Relaxed crystal structures

CoRu3Ga4 (P4/mmm), relaxed in r2SCAN:
{"group": "P4/mmm", "cell": {"a": 2.976, "c": 11.815}, "sites": [["Co", "1a", 0, 0, 0], ["Ru", "1b", 0, 0, 0.5], ["Ru", "2g", 0, 0, 0.2427], ["Ga", "2h", 0.5, 0.5, 0.1177], ["Ga", "2h", 0.5, 0.5, 0.372]]}

Co6Ga (R-3), relaxed in r2SCAN:
{"group": "R-3", "cell": {"a": 6.649, "c": 6.15}, "sites": [["Ga", "3a", 0, 0, 0], ["Co", "18f", 0.4306, 0.1416, -0.0029]]}

Co2Ga (I4/mmm), relaxed in r2SCAN:
{"group": "I4/mmm", "cell": {"a": 2.902, "c": 8.36}, "sites": [["Ga", "2a", 0, 0, 0], ["Co", "4e", 0, 0, 0.3259]]}

Co3Ga2 (I4/mmm), relaxed in r2SCAN:
{"group": "I4/mmm", "cell": {"a": 2.873, "c": 14.143}, "sites": [["Co", "2a", 0, 0, 0], ["Co", "4e", 0, 0, 0.2038], ["Ga", "4e", 0, 0, 0.4002]]}

Co4Ga3 (I4/mmm), relaxed in r2SCAN:
{"group": "I4/mmm", "cell": {"a": 2.877, "c": 19.761}, "sites": [["Co", "4e", 0, 0, 0.4289], ["Co", "4e", 0, 0, 0.283], ["Ga", "2a", 0, 0, 0], ["Ga", "4e", 0, 0, 0.1423]]}

Co5Ga4 (I4/mmm), relaxed in r2SCAN:
{"group": "I4/mmm", "cell": {"a": 2.878, "c": 25.361}, "sites": [["Co", "2a", 0, 0, 0], ["Co", "4e", 0, 0, 0.1108], ["Co", "4e", 0, 0, 0.2242], ["Ga", "4e", 0, 0, 0.4447], ["Ga", "4e", 0, 0, 0.3337]]}

Co4Ga (I4/m), relaxed in r2SCAN:
{"group": "I4/m", "cell": {"a": 5.613, "c": 3.616}, "sites": [["Ga", "2a", 0, 0, 0], ["Co", "8h", 0.1959, 0.4032, 0]]}

Co4Ga (R-3m), relaxed in r2SCAN:
{"group": "R-3m", "cell": {"a": 4.009, "c": 24.567}, "sites": [["Co", "3a", 0, 0, 0], ["Co", "3b", 0, 0, 0.5], ["Co", "6c", 0, 0, 0.1009], ["Co", "6c", 0, 0, 0.1992], ["Co", "6c", 0, 0, 0.3], ["Ga", "6c", 0, 0, 0.3998]]}

Co4Ga (R-3m), relaxed in r2SCAN:
{"group": "R-3m", "cell": {"a": 4, "c": 12.328}, "sites": [["Ga", "3a", 0, 0, 0], ["Co", "6c", 0, 0, 0.2002], ["Co", "6c", 0, 0, 0.4021]]}
